Relaxed structures: amorphous SiO2/HfO2 with an oxide layer of 75% Ba and 25% Sm

Each slab has the added oxide between SiO2 below and HfO2 above. Learned potentials melted, quenched and relaxed it. DFT then relaxed only its middle, for up to 12 steps.

A slab (Ba6Hf24O105Si24Sm2), relaxed in r2SCAN:
161
Lattice="10.5 0 0 0 10.5 0 0 0 30" pbc="T T F"
O 5.556 5.339 5.498
O 2.915 6.08 5.525
O 3.831 10.454 5.537
O 4.749 7.971 5.619
O 6.627 9.704 5.641
O 1.243 9.675 5.772
Si 4.431 6.442 6.003
O 9.223 9.119 6.04
O 7.293 3.114 6.05
Si 5.069 9.499 6.077
O 1.045 4.351 6.159
O 0.517 7.113 6.157
Si 2.395 0.167 6.335
O 1.891 1.73 6.39
Si 1.555 5.878 6.414
O 9.864 2.401 6.462
Si 6.113 4.17 6.496
Si 0.204 8.68 6.549
Si 7.862 9.688 6.718
Si 0.844 2.901 6.895
Si 8.362 2.306 7.027
O 4.822 3.277 6.969
O 8.015 0.734 7.207
O 4.457 6.346 7.618
O 5.171 9.845 7.676
O 6.718 4.893 7.835
O 2.683 10.059 7.822
O 7.599 8.615 7.933
O 1.917 5.953 7.996
O 0.293 8.938 8.156
Si 4.509 2.993 8.548
O 8.348 3.036 8.498
O 0.941 3.118 8.508
O 3.85 1.557 8.747
Si 3.371 5.82 8.68
Si 4.021 10.445 8.658
Si 7.117 3.914 9.079
O 3.652 4.265 9.098
O 5.862 2.939 9.441
Si 7.531 8.315 9.508
O 3.596 6.915 9.821
Si 0.06 8.78 9.754
O 6.801 6.934 9.918
O 9.028 8.295 10.096
O 4.043 9.876 10.142
Si 1.121 3.237 10.187
O 6.615 9.388 10.277
O 0.988 7.624 10.418
O 0.206 10.249 10.399
O 7.439 4.598 10.515
O 0.957 4.874 10.547
O 10.346 2.401 10.875
O 2.439 2.702 10.883
Si 5.272 9.558 11.137
Si 6.79 5.946 11.207
Si 1.058 6.281 11.403
Si 3.983 6.824 11.356
O 8.472 0.646 11.537
Si 10.123 0.866 11.483
O 5.144 5.654 11.539
O 4.715 8.198 11.912
O 5.623 0.362 12.014
O 2.628 6.38 12.105
Ba 4.515 2.892 12.188
O 10.473 6.371 12.527
Si 7.212 0.815 12.61
O 7.423 6.326 12.594
O 0.258 0.567 12.909
O 6.966 2.354 12.934
Ba 9.127 4.16 13.194
Ba 9.256 8.522 13.422
O 7.389 10.231 13.765
Ba 5.2 6.386 14.491
Ba 1.775 0.26 15.137
O 0.186 5.055 15.182
O 5.436 4.058 15.472
O 8.425 3.381 15.609
O 2.131 6.954 15.636
O 9.914 10.035 15.682
O 1.921 2.607 15.897
Si 0.675 6.294 16.021
O 10.082 7.489 15.992
Ba 7.389 0.78 16.142
O 7.102 6.247 16.062
O 4.093 0.65 16.681
Hf 7.108 4.3 16.693
Sm 3.926 3.008 16.826
Sm 0.004 3.41 16.786
O 4.793 7.547 16.754
Si 9.629 8.883 16.759
O 8.019 8.762 16.937
Hf 3.013 7.07 17.442
O 1.001 5.8 17.613
Hf 6.642 7.42 17.615
O 9.141 1.86 17.739
O 6.265 2.704 17.759
O 3.812 5.213 17.833
O 8.81 4.948 18.009
O 2.586 8.991 18.065
O 10.395 9.076 18.152
O 5.826 9.315 18.335
Hf 4.036 10.376 18.477
O 6.349 5.538 18.634
O 0.917 2.46 18.851
O 3.998 2.005 18.953
O 2.663 6.851 19.518
O 7.757 7.566 19.469
Hf 9.418 2.003 19.588
O 7.747 0.669 19.741
Hf 6.13 2.19 19.71
Hf 4.404 5.571 19.743
Hf 1.074 9.191 19.721
Hf 8.109 5.344 19.753
Hf 1.1 5.585 19.774
O 2.513 0.16 19.944
O 7.79 3.353 19.992
Hf 6.921 9.359 19.996
Hf 2.346 2.222 20.104
O 2.607 4.258 20.157
O 5.28 0.288 20.32
O 10.137 4.172 20.323
O 0.114 7.308 20.329
O 10.389 0.293 20.356
O 5.184 3.836 20.424
O 5.141 7.338 20.366
O 1.206 2.115 21.968
O 6.456 2.115 21.966
O 1.208 5.615 21.97
O 6.458 5.616 21.968
O 1.211 9.11 21.973
O 6.458 9.113 21.968
O 3.93 2.123 22.162
O 9.179 2.114 22.16
O 3.928 5.625 22.164
O 9.18 5.618 22.164
O 3.93 9.12 22.163
O 9.182 9.114 22.163
Hf 5.045 0.371 22.449
Hf 5.045 3.874 22.45
Hf 10.296 0.365 22.451
Hf 10.295 3.866 22.45
Hf 5.047 7.372 22.452
Hf 10.299 7.366 22.455
Hf 2.459 2.121 23.552
Hf 7.707 2.114 23.55
Hf 2.459 5.622 23.556
Hf 7.71 5.615 23.553
Hf 2.462 9.119 23.557
Hf 7.711 9.114 23.553
O 1.164 0.371 23.925
O 6.412 0.369 23.924
O 1.163 3.871 23.926
O 6.413 3.869 23.924
O 1.168 7.366 23.931
O 6.418 7.367 23.926
O 3.606 0.372 23.974
O 8.855 0.365 23.975
O 3.606 3.873 23.976
O 8.855 3.863 23.974
O 3.611 7.373 23.983
O 8.86 7.367 23.981

A slab (Ba6Hf24O105Si24Sm2), relaxed in r2SCAN:
161
Lattice="10.5 0 0 0 10.5 0 0 0 30" pbc="T T F"
O 7.792 6.409 5.481
O 9.318 0.576 5.594
O 6.5 4.325 5.633
O 5.131 6.697 5.588
O 0.735 9.336 5.618
O 4.4 3.028 5.671
O 9.634 3.344 5.764
O 7.236 1.981 5.919
O 1.735 3.892 5.856
O 2.828 7.731 5.878
O 10.344 5.91 5.971
Si 6.416 5.857 6.055
Si 5.953 2.95 6.235
O 9.013 8.357 6.234
Si 8.843 1.992 6.254
Si 9.833 9.723 6.33
Si 0.259 4.372 6.375
Si 9.035 6.769 6.436
Si 2.049 9.017 6.475
Si 3.193 3.701 6.584
O 2.794 10.474 6.583
Si 3.943 6.858 6.691
O 3.531 5.275 7.065
O 3.059 2.506 7.706
O 6.294 5.914 7.684
O 9.304 1.963 7.823
O 5.747 2.725 7.824
Si 2.815 0.906 7.936
O 4.352 7.884 7.927
O 9.842 10.011 7.93
O 0.318 4.396 8.002
O 8.743 6.346 8.008
O 1.593 8.544 7.958
O 1.346 0.961 8.626
Si 10.226 0.905 8.657
O 3.918 0.04 8.821
Si 7.461 5.685 8.786
O 7.516 4.09 9.103
O 2.297 5.973 9.106
Si 4.234 8.992 9.141
Si 1.789 7.562 9.246
Si 6.377 2.889 9.318
Si 0.804 5.246 9.316
O 6.75 1.33 9.736
O 0.312 6.903 9.746
O 5.654 9.136 9.848
O 3.021 8.284 10.065
O 9.774 1.068 10.167
O 7.341 6.484 10.172
O 5.389 3.456 10.444
O 0.602 4.257 10.531
Si 6.534 10.391 10.517
O 7.91 9.712 10.826
Ba 4.765 5.923 11.015
Sm 9.015 7.972 11.258
Si 0.074 0.644 11.534
O 1.29 1.801 11.525
O 0.3 9.551 11.541
O 5.623 0.291 11.815
Si 1.142 3.398 11.855
O 2.493 4.229 12.199
Sm 5.8 2.591 12.597
O 9.708 1.012 12.878
O 7.944 3.042 12.888
O 0.01 3.549 12.994
O 4.89 4.72 13.203
O 8.578 7.434 13.379
O 6.518 8.929 13.396
Si 5.48 10.157 13.389
O 3.758 2.466 13.543
Si 9.327 2.488 13.514
Si 3.415 4.052 13.634
O 3.976 9.843 13.801
O 5.952 0.93 14.266
Si 7.573 8.218 14.428
O 2.678 4.759 14.837
Ba 7.879 4.987 14.818
Ba 0.509 9.679 14.823
O 1.84 1.234 15.115
O 9.288 2.513 15.098
Hf 3.729 0.982 15.207
O 6.721 7.237 15.406
O 8.4 9.092 15.508
O 4.341 2.636 16.123
Ba 4.282 6.387 16.327
Ba 1.081 3.155 16.532
O 6.233 4.393 16.727
O 4.03 10.341 16.802
Ba 7.836 0.99 16.898
O 8.592 5.909 17.017
O 0.463 10.136 17.179
Si 5.03 3.433 17.32
Hf 7.721 7.821 17.355
O 6.422 9.276 17.86
O 3.881 4.355 18.02
O 5.955 2.389 18.209
O 3.599 7.775 18.224
O 9.102 3.113 18.263
Hf 7.784 4.649 18.391
O 6.524 6.663 18.461
Hf 4.504 9.589 18.54
O 9.302 8.196 18.578
O 2.274 2.429 18.78
Hf 0.162 9.823 19.063
O 9.014 0.522 19.157
O 1.53 5.923 19.263
O 2.464 9.78 19.424
Hf 2.566 4.302 19.749
O 6.201 4.522 19.812
O 4.68 0.685 19.868
O 8.904 5.309 19.862
Hf 2.622 7.48 19.988
Hf 9.631 2.196 20.1
Hf 5.842 2.423 20.219
Hf 2.617 1.19 20.263
Hf 5.767 6.507 20.333
Hf 9.387 7.085 20.288
O 0.661 0.774 20.442
O 3.86 5.804 20.401
O 0.661 8.221 20.609
O 4.497 8.259 20.626
O 0.846 3.375 20.717
O 7.771 2.694 20.76
O 4.002 3.041 20.766
O 7.621 7.813 20.755
O 2.479 1.788 22.37
O 5.98 1.789 22.372
O 9.482 1.787 22.37
O 2.483 7.04 22.362
O 5.984 7.039 22.363
O 9.482 7.039 22.362
O 2.479 4.314 22.557
O 5.981 4.316 22.559
O 9.482 4.314 22.56
O 2.487 9.567 22.559
O 5.985 9.568 22.556
O 9.482 9.566 22.559
Hf 4.23 3.2 22.849
Hf 0.734 8.451 22.842
Hf 4.235 8.451 22.843
Hf 7.732 8.45 22.845
Hf 0.73 3.197 22.852
Hf 7.73 3.199 22.851
Hf 2.481 5.787 23.945
Hf 5.982 5.787 23.947
Hf 9.483 5.787 23.947
Hf 2.485 0.534 23.953
Hf 5.984 0.535 23.953
Hf 9.483 0.534 23.953
O 0.73 1.827 24.328
O 4.227 1.831 24.326
O 7.734 1.829 24.326
O 0.731 7.079 24.315
O 4.232 7.082 24.317
O 7.735 7.08 24.319
O 0.733 4.637 24.377
O 4.23 4.641 24.371
O 7.731 4.639 24.374
O 0.735 9.885 24.372
O 4.237 9.888 24.375
O 7.73 9.886 24.378

A slab (Ba6Hf24O105Si24Sm2), relaxed in r2SCAN:
161
Lattice="10.5 0 0 0 10.5 0 0 0 30" pbc="T T F"
O 3.676 7.601 5.396
O 3.082 10.198 5.53
O 5.307 5.463 5.611
O 2.122 2.226 5.693
O 2.661 4.949 5.686
O 0.123 4.007 5.888
O 5.762 9.239 5.903
Si 3.829 6.07 5.993
O 0.396 0.261 6.121
O 7.866 4.524 6.145
O 7.292 7.121 6.136
Si 4.127 9.036 6.075
O 8.884 2.026 6.246
Si 1.704 3.715 6.249
O 8.358 9.813 6.2
Si 1.979 0.696 6.269
Si 6.698 5.622 6.492
Si 9.169 3.607 6.57
Si 7.172 8.71 6.569
Si 9.377 0.523 6.698
O 3.804 6.419 7.576
O 4.008 9.13 7.692
O 2.336 0.606 7.863
O 1.901 3.538 7.852
O 6.119 5.39 8.044
O 9.402 3.874 8.155
O 7.287 8.563 8.203
O 9.405 0.626 8.325
O 8.967 6.445 8.439
Si 3.455 10.267 8.687
Si 4.685 5.792 8.767
Si 9.754 5.168 9.06
O 0.86 5.498 9.112
Si 8.414 7.812 9.113
O 4.608 0.813 9.21
Si 2.023 4.341 9.252
O 3.611 4.721 9.434
O 9.683 8.779 9.443
Si 10.355 10.293 9.479
O 1.471 9.939 9.727
O 5.041 6.801 9.937
O 7.049 0.374 10.416
O 9.25 4.863 10.514
O 7.799 7.33 10.521
Si 5.443 0.301 10.609
O 1.524 3.535 10.558
O 9.752 0.644 10.737
O 4.894 9.257 10.652
Si 8.266 1.001 11.33
Si 4.794 7.717 11.257
O 7.913 2.615 11.355
Si 8.617 4.026 11.729
O 5.027 1.131 11.906
O 3.439 7.474 12.018
Si 1.056 3.544 12.124
Si 7.603 6.854 12.078
Ba 0.837 8.121 12.215
O 7.538 5.146 12.266
O 6.008 7.297 12.314
O 9.969 3.541 12.484
O 1.674 2.191 12.664
O 8.291 0.3 12.766
O 1.67 4.856 12.863
O 8.672 7.49 13.03
O 3.077 0.148 13.332
Ba 4.635 4.79 13.377
O 0.343 0.049 13.502
Si 4.584 0.982 13.524
Si 1.704 0.965 13.699
Si 9.251 0.248 14.113
O 4.403 2.446 14.129
Si 1.134 5.495 14.351
O 10.043 5.586 14.432
O 1.769 6.982 14.415
O 5.501 10.499 14.377
Ba 4.093 8.382 14.668
O 8.947 1.551 14.961
O 8.96 9.477 15.041
O 1.786 1.416 15.209
O 1.683 4.617 15.58
O 4.42 5.709 15.643
Sm 8.902 7.28 15.582
O 7.383 5.625 15.871
Ba 9.355 3.714 16.109
O 2.199 8.94 16.474
Ba 7.138 0.202 16.613
Ba 3.543 3.112 16.816
Hf 1.607 0.308 16.888
Sm 2.197 6.574 16.892
Hf 5.846 6.133 17.018
O 7.115 7.995 17.088
O 0.026 7.281 17.304
O 4.347 7.693 17.267
O 3.471 0.506 17.435
O 0.502 1.959 17.467
O 5.49 4.372 17.945
Hf 3.575 9.135 18.396
O 1.901 4.787 18.542
O 9.461 4.239 18.687
O 8.977 9.536 18.715
O 5.567 9.733 18.727
O 1.452 9.877 18.747
Hf 0.66 3.115 19.086
Hf 0.04 8.176 19.118
Hf 7.058 8.203 19.087
O 5.987 6.546 19.23
O 2.387 7.472 19.152
O 7.426 1.243 19.483
O 8.665 7.095 19.465
O 2.373 2.139 19.568
O 5.144 2.445 19.946
Hf 5.552 4.423 19.94
Hf 8.919 0.296 20.306
Hf 5.647 0.617 20.281
O 10.438 1.603 20.273
Hf 9.151 5.352 20.296
Hf 2.062 5.772 20.304
Hf 1.782 0.521 20.42
O 0.29 6.743 20.492
O 3.672 10.025 20.485
O 0.451 4.314 20.846
O 7.376 4.415 20.802
O 3.762 4.748 20.793
O 7.215 9.529 20.836
O 0.183 9.554 20.86
O 2.023 0.357 22.471
O 5.523 0.36 22.466
O 9.014 0.359 22.468
O 2.025 5.609 22.476
O 5.527 5.611 22.478
O 9.016 5.61 22.48
O 2.027 3.08 22.665
O 5.524 3.083 22.67
O 9.022 3.083 22.668
O 2.026 8.33 22.667
O 5.529 8.329 22.67
O 9.025 8.329 22.667
Hf 0.276 4.196 22.956
Hf 3.776 4.196 22.958
Hf 7.274 4.199 22.961
Hf 0.275 9.444 22.953
Hf 3.778 9.444 22.951
Hf 7.275 9.445 22.951
Hf 2.025 1.607 24.055
Hf 5.524 1.605 24.054
Hf 9.021 1.609 24.053
Hf 2.026 6.859 24.059
Hf 5.527 6.858 24.064
Hf 9.025 6.86 24.063
O 0.268 0.312 24.424
O 3.777 0.309 24.424
O 7.27 0.312 24.425
O 0.277 5.562 24.431
O 3.776 5.562 24.433
O 7.273 5.563 24.441
O 0.276 2.753 24.477
O 3.773 2.752 24.484
O 7.273 2.754 24.484
O 0.276 8.005 24.482
O 3.776 8.004 24.482
O 7.278 8.007 24.486

A slab (Ba6Hf24O105Si24Sm2), relaxed in r2SCAN:
161
Lattice="10.5 0 0 0 10.5 0 0 0 30" pbc="T T F"
O 2.317 4.683 5.363
O 10.159 4.002 5.525
O 4.77 3.497 5.556
O 4.715 6.122 5.634
O 7.372 3.883 5.915
Si 3.841 4.795 5.955
O 1.594 2.268 6.137
Si 1.159 3.825 6.152
O 6.919 7.622 6.167
O 6.469 1.469 6.389
Si 6.066 3.047 6.439
O 2.811 0.039 6.509
Si 8.874 3.632 6.477
O 8.157 9.908 6.51
Si 5.41 7.195 6.644
O 4.389 8.449 6.712
O 8.982 2.022 6.77
O 9.612 7.793 6.924
Si 7.846 0.887 7.066
Si 8.081 8.376 7.051
Si 2.26 1.358 7.286
Si 3.17 9.232 7.403
O 3.602 4.779 7.555
O 1.856 8.238 7.569
O 1.033 4.197 7.738
O 8.996 4.578 7.8
O 5.712 3.369 8.011
Si 0.318 7.854 8.045
O 3.384 2.216 8.098
O 5.585 6.609 8.159
O 1.217 0.791 8.388
Si 4.162 3.597 8.497
O 7.567 8.204 8.611
O 7.768 0.681 8.652
Si 10.361 4.846 8.652
O 0.245 6.421 8.818
O 3.718 9.927 8.779
O 10.392 9.069 9.021
Si 6.326 7.46 9.339
Si 0.455 0.069 9.621
O 5.56 1.054 9.753
Si 7.131 1.322 9.988
O 9.883 1.287 9.96
O 5.624 8.778 10.005
Si 4.787 10.15 9.951
O 7.795 2.802 10.134
O 4.05 3.816 10.063
O 10.195 4.025 10.066
O 6.839 6.442 10.477
O 3.876 6.461 10.514
Si 9.386 2.694 10.556
O 1.226 10.255 10.947
Si 3.94 5.025 11.131
O 4.162 10.293 11.44
O 7.397 0.691 11.527
Ba 2.334 8.149 11.521
Si 6.345 6.205 12.012
O 2.635 4.676 12.059
O 5.307 4.904 12.129
O 9.331 2.448 12.196
O 5.723 7.56 12.591
Si 8.07 1.548 12.816
Si 4.059 0.511 12.897
O 7.674 5.846 12.89
O 4.28 2.081 13.037
Sm 6.916 9.095 13.506
O 2.666 10.424 13.502
O 7.067 2.52 13.609
Si 2.369 4.97 13.629
O 2.16 6.636 13.711
O 8.564 0.391 13.832
O 5.058 10.234 13.981
Ba 0.733 1.544 14.227
Hf 5.329 3.42 14.228
O 1.04 4.259 14.174
O 3.668 4.532 14.482
Si 7.663 5.935 14.54
O 7.662 7.54 14.917
O 6.369 5.068 15.023
O 8.98 5.215 15.129
Si 2.337 7.274 15.238
O 1.542 8.674 15.412
Hf 3.401 9.81 15.366
O 3.873 7.764 15.481
O 2.638 1.094 15.973
Hf 0.216 4.946 16.009
O 5.257 2.677 16.109
O 1.993 5.987 16.129
Ba 8.049 2.204 16.531
O 0.21 3.13 16.619
Ba 9.43 8.698 16.816
O 4.791 10.226 16.754
O 10.214 0.625 16.916
Ba 4.489 5.618 16.992
Hf 3.999 1.585 17.377
O 10.275 6.25 17.469
Hf 0.745 1.748 18.072
O 3.254 3.298 18.234
O 7.801 0.232 18.389
O 7.068 7.448 18.436
O 2.327 0.568 18.477
Sm 6.017 9.422 18.522
O 8.2 3.645 18.623
O 2.334 7.286 18.607
O 4.829 1.021 19.186
Hf 0.501 6.7 19.23
O 0.706 3.776 19.259
O 9.777 8.238 19.426
O 10.07 1.552 19.721
O 4.113 5.429 19.742
Ba 5.883 3.585 19.787
Hf 2.544 3.945 20.026
O 4.491 8.926 20.015
Hf 8.056 7.175 20.139
Hf 3.221 0.131 20.235
Hf 8.541 0.348 20.209
Hf 9.288 3.654 20.167
O 9.567 5.663 20.221
Hf 3.391 7.27 20.257
O 2.394 2.049 20.742
O 1.803 5.765 20.742
O 7.401 9.119 20.681
O 7.64 2.023 20.762
O 7.067 5.569 20.798
O 2.071 9.024 20.761
O 3.324 0.305 22.366
O 8.576 0.298 22.374
O 3.322 3.807 22.37
O 8.573 3.804 22.374
O 3.318 7.314 22.368
O 8.57 7.303 22.372
O 0.799 0.306 22.561
O 6.05 0.305 22.567
O 0.797 3.807 22.562
O 6.049 3.805 22.567
O 0.794 7.308 22.562
O 6.045 7.305 22.564
Hf 1.915 2.056 22.851
Hf 7.165 2.054 22.86
Hf 1.911 5.559 22.853
Hf 7.162 5.557 22.858
Hf 1.914 9.057 22.85
Hf 7.163 9.055 22.858
Hf 4.577 0.304 23.952
Hf 9.832 0.302 23.953
Hf 4.578 3.804 23.954
Hf 9.829 3.804 23.955
Hf 4.574 7.307 23.953
Hf 9.827 7.305 23.954
O 3.286 2.058 24.323
O 8.539 2.057 24.329
O 3.282 5.561 24.324
O 8.536 5.557 24.328
O 3.285 9.061 24.324
O 8.536 9.054 24.33
O 0.478 2.054 24.375
O 5.726 2.054 24.38
O 0.476 5.556 24.377
O 5.723 5.556 24.38
O 0.478 9.056 24.377
O 5.725 9.053 24.38

A slab (Ba6Hf24O105Si24Sm2), relaxed in r2SCAN:
161
Lattice="10.5 0 0 0 10.5 0 0 0 30" pbc="T T F"
O 1.498 8.148 5.341
O 9.318 9.075 5.443
O 4.139 8.991 5.471
O 6.758 9.815 5.71
O 3.448 6.298 5.761
Si 2.994 7.885 5.944
Si 0.307 8.926 6.132
O 0.81 10.486 6.236
Si 5.265 9.789 6.397
Si 8.231 9.89 6.369
O 5.073 0.924 6.571
O 8.931 0.849 6.761
O 4.364 3.748 6.802
O 0.397 2.699 7.013
Si 3.603 5.219 7.022
Si 0.012 1.104 7.124
Si 4.455 2.186 7.408
O 2.082 4.79 7.452
O 2.952 1.601 7.607
O 2.825 8.132 7.552
O 10.45 8.149 7.551
O 5.263 8.869 7.774
O 8.076 9.159 7.802
Si 1.056 3.74 8.122
O 4.382 6.175 8.13
O 8.307 6.559 8.222
Si 4.171 7.804 8.41
Si 9.045 8.014 8.38
O 0.596 0.721 8.622
O 5.297 2.321 8.807
Si 2.056 1.378 8.94
O 6.665 4.502 8.923
O 10.365 4.466 8.929
O 1.752 2.926 9.349
Si 7.533 5.792 9.399
Si 6.368 3.096 9.675
O 7.398 1.854 9.87
O 9.449 8.125 9.937
O 3.884 8.039 9.963
O 3.027 0.801 10.061
O 6.521 6.781 10.185
Si 9.89 4.394 10.495
O 8.608 5.379 10.543
O 7.824 9.83 10.73
Si 7.132 0.726 11.02
O 9.263 2.983 10.974
O 5.522 0.604 11.149
O 5.867 3.565 11.149
Si 8.969 8.82 11.342
Si 3.938 0.661 11.392
Si 3.829 8.204 11.582
O 0.421 4.738 11.717
Si 6.605 7.119 11.77
O 3.387 9.739 11.902
O 5.381 8.088 12.097
O 8.043 7.707 12.184
O 10.144 9.244 12.291
O 7.871 1.241 12.384
O 2.899 7.269 12.448
O 3.558 1.779 12.503
Si 8.725 2.593 12.463
Si 6.161 4.174 12.608
O 6.317 5.79 12.689
O 7.637 3.663 13.116
Si 0.524 3.99 13.222
O 10.131 2.581 13.284
O 2.112 3.715 13.419
O 4.845 3.885 13.499
Ba 0.664 7.222 13.588
Si 3.529 2.929 13.697
Ba 2.228 10.493 14.241
O 10.356 4.93 14.309
O 4.714 9.725 14.325
Ba 4.371 7.052 14.758
O 3.438 2.313 15.156
O 6.326 1.288 15.406
Si 5.686 10.293 15.458
O 2.001 6.231 15.721
Ba 8.02 5.184 15.834
O 6.798 9.239 16.047
O 0.819 0.895 16.207
O 2.283 8.881 16.278
O 5.708 4.399 16.558
Ba 8.598 0.627 16.732
Ba 1.216 3.599 16.83
O 4.744 10.392 16.856
O 5.63 7.095 16.964
Sm 4.953 2.236 17.105
O 9.041 3.357 17.121
Hf 1.754 7.163 17.393
Hf 1.69 10.371 17.562
O 0.418 8.73 18.042
Hf 5.615 8.881 17.953
Hf 5.225 5.504 18.123
O 0.351 5.841 18.099
O 2.969 1.233 18.317
O 3.796 3.943 18.331
O 3.378 6.528 18.351
O 6.981 2.125 18.532
O 7.275 5.251 18.704
O 7.101 9.935 18.735
O 0.177 0.506 18.992
Hf 8.407 3.509 18.978
O 3.728 9.233 18.984
O 0.024 3.527 19.433
O 5.813 7.366 19.564
O 9.148 7.352 20.034
Hf 10.474 9.005 19.999
Hf 0.22 5.65 20.079
Hf 3.545 0.46 20.171
Hf 6.993 0.799 20.187
O 4.949 1.989 20.156
Hf 3.633 3.571 20.248
O 1.29 7.402 20.168
Hf 7.427 6.471 20.346
Sm 3.536 7.378 20.435
Hf 0.198 1.797 20.475
O 8.633 2.098 20.465
O 2.187 2.148 20.642
O 5.129 4.934 20.649
O 2.013 4.878 20.775
O 8.787 4.891 20.753
O 1.767 9.946 20.806
O 8.881 10.02 20.832
O 5.354 10.077 20.853
O 0.098 0.864 22.419
O 3.583 0.857 22.413
O 7.103 0.859 22.419
O 0.1 6.113 22.414
O 3.599 6.109 22.417
O 7.081 6.112 22.419
O 0.093 3.59 22.616
O 3.592 3.58 22.6
O 7.088 3.586 22.606
O 0.098 8.836 22.606
O 3.596 8.832 22.608
O 7.099 8.836 22.616
Hf 1.846 4.703 22.897
Hf 5.338 4.706 22.901
Hf 8.84 4.701 22.899
Hf 5.346 9.947 22.898
Hf 1.847 9.954 22.899
Hf 8.85 9.955 22.905
Hf 0.094 2.117 24.003
Hf 3.59 2.116 23.995
Hf 7.091 2.119 23.997
Hf 0.098 7.37 23.997
Hf 3.595 7.366 24.001
Hf 7.094 7.365 24.003
O 1.842 0.826 24.375
O 5.34 0.825 24.361
O 8.848 0.827 24.376
O 1.847 3.268 24.425
O 5.338 3.266 24.425
O 8.836 3.267 24.425
O 1.847 6.076 24.369
O 5.34 6.074 24.379
O 8.843 6.076 24.365
O 1.845 8.518 24.427
O 5.345 8.516 24.428
O 8.85 8.516 24.428

A slab (Ba6Hf24O105Si24Sm2), relaxed in r2SCAN:
161
Lattice="10.5 0 0 0 10.5 0 0 0 30" pbc="T T F"
O 9.98 6.447 5.339
O 8.835 9.25 5.36
O 1.002 4.284 5.685
O 8.344 1.584 5.766
Si 9.176 7.733 5.977
O 4.013 0.08 6.14
O 3.7 4.014 6.102
O 8.813 4.104 6.08
O 5.351 8.254 6.133
O 2.123 1.965 6.206
Si 10.143 5.045 6.179
O 7.734 7.048 6.17
Si 8.335 0.041 6.288
O 6.27 3.27 6.351
Si 2.203 3.553 6.511
Si 7.845 2.907 6.602
O 1.362 9.98 6.564
O 6.756 10.362 6.628
O 5.545 5.747 6.721
Si 2.582 0.539 6.793
Si 5.262 9.753 6.757
Si 5.084 4.227 6.919
Si 6.294 7.138 6.85
O 10.095 8.07 7.274
O 9.394 0.018 7.544
Si 0.196 9.522 7.629
O 10.331 5.324 7.782
O 1.98 3.914 8.099
O 7.871 2.614 8.217
O 4.989 9.603 8.344
O 2.798 0.661 8.392
O 6.611 7.559 8.398
O 4.756 4.007 8.488
Si 0.583 4.335 8.828
O 10.26 2.956 9.001
O 0.914 9.46 9.078
Si 6.018 8.773 9.283
Si 2.043 0.009 9.639
Si 8.772 2.659 9.571
O 6.71 5.447 9.65
O 7.223 9.731 9.728
Si 5.295 4.646 9.878
O 0.951 4.946 10.283
O 1.448 1.196 10.505
O 8.442 1.358 10.47
O 3.004 9.571 10.489
O 8.592 3.902 10.601
O 4.173 5.569 10.558
O 5.274 8.254 10.625
Si 7.399 0.222 11.024
O 5.967 3.782 11.132
Si 7.316 4.79 11.051
Si 3.952 8.723 11.432
O 5.938 0.826 11.498
Ba 9.507 7.615 11.549
Si 1.157 4.607 11.9
O 3.16 7.424 11.966
Si 1.713 1.523 12.089
Si 3.852 5.899 12.136
O 8.102 9.827 12.143
O 7.728 5.854 12.151
O 3.372 1.589 12.251
O 0.996 3.01 12.256
O 2.656 4.869 12.488
Si 4.738 0.778 12.629
O 0.234 5.653 12.659
O 4.371 9.649 12.694
O 1.006 0.396 12.946
O 4.857 5.952 13.345
Sm 9.369 0.404 13.887
O 5.224 1.231 14.089
Ba 6.565 7.932 14.088
Ba 1.705 7.97 14.316
O 9.568 8.348 14.302
O 8.303 2.364 14.424
Ba 9.063 4.761 14.432
O 7.409 10.382 15.011
Si 5.934 0.393 15.363
O 5.031 9.583 15.614
Ba 3.66 4.386 15.675
O 10.075 1.061 15.841
O 8.007 6.82 15.812
Si 9.393 7.675 15.861
O 1.704 9.806 16.007
O 0.186 6.682 16.103
O 3.035 6.867 16.279
Hf 8.256 1.978 16.404
O 6.088 1.44 16.607
O 8.874 3.798 16.804
O 9.366 8.811 17
Sm 3.464 9.114 17.123
O 1.447 4.497 17.291
Hf 0.256 10.297 17.33
O 8.921 0.809 17.895
O 3.927 2.765 17.928
Hf 1.861 6.525 17.929
Hf 9.86 4.682 18.326
O 1.294 1.219 18.433
O 1.387 8.615 18.37
Hf 5.267 1.49 18.818
O 7.162 2.426 18.778
Hf 2.169 3.189 18.819
O 3.693 7.484 18.869
O 3.935 10.438 18.924
O 0.119 6.466 18.978
O 0.142 3.26 19.329
O 2.691 5.121 19.348
Ba 7.239 7.469 19.275
O 6.454 10.269 19.257
O 8.263 4.989 19.432
Hf 8.109 0.671 19.632
O 9.857 10.076 19.77
O 5.622 5.095 20.087
Hf 0.334 8.327 20.254
Hf 0.548 1.264 20.357
Hf 7.046 3.759 20.36
Hf 3.484 9.129 20.392
Hf 3.986 6.091 20.49
O 5.552 2.268 20.688
O 2.153 2.388 20.736
O 1.76 10.087 20.695
O 8.988 2.027 20.856
O 2.192 7.497 20.882
O 5.148 7.744 20.863
O 9.101 7.683 20.868
O 0.278 3.74 22.47
O 3.777 3.739 22.474
O 7.282 3.743 22.476
O 0.283 8.989 22.483
O 3.792 8.993 22.481
O 7.288 8.994 22.486
O 0.283 1.215 22.664
O 3.783 1.216 22.671
O 7.284 1.22 22.677
O 0.283 6.468 22.669
O 3.783 6.469 22.668
O 7.283 6.47 22.675
Hf 2.032 2.334 22.955
Hf 5.532 2.335 22.962
Hf 9.034 2.335 22.958
Hf 2.034 7.585 22.963
Hf 5.535 7.586 22.968
Hf 9.035 7.588 22.968
Hf 0.281 4.998 24.053
Hf 3.779 4.999 24.055
Hf 7.282 5 24.06
Hf 0.285 10.253 24.061
Hf 3.784 10.251 24.062
Hf 7.285 10.252 24.067
O 2.03 3.709 24.424
O 5.53 3.709 24.429
O 9.032 3.711 24.427
O 2.037 8.96 24.432
O 5.535 8.962 24.437
O 9.035 8.961 24.44
O 2.031 0.902 24.486
O 5.531 0.902 24.491
O 9.038 0.903 24.488
O 2.032 6.149 24.484
O 5.529 6.148 24.491
O 9.034 6.15 24.488
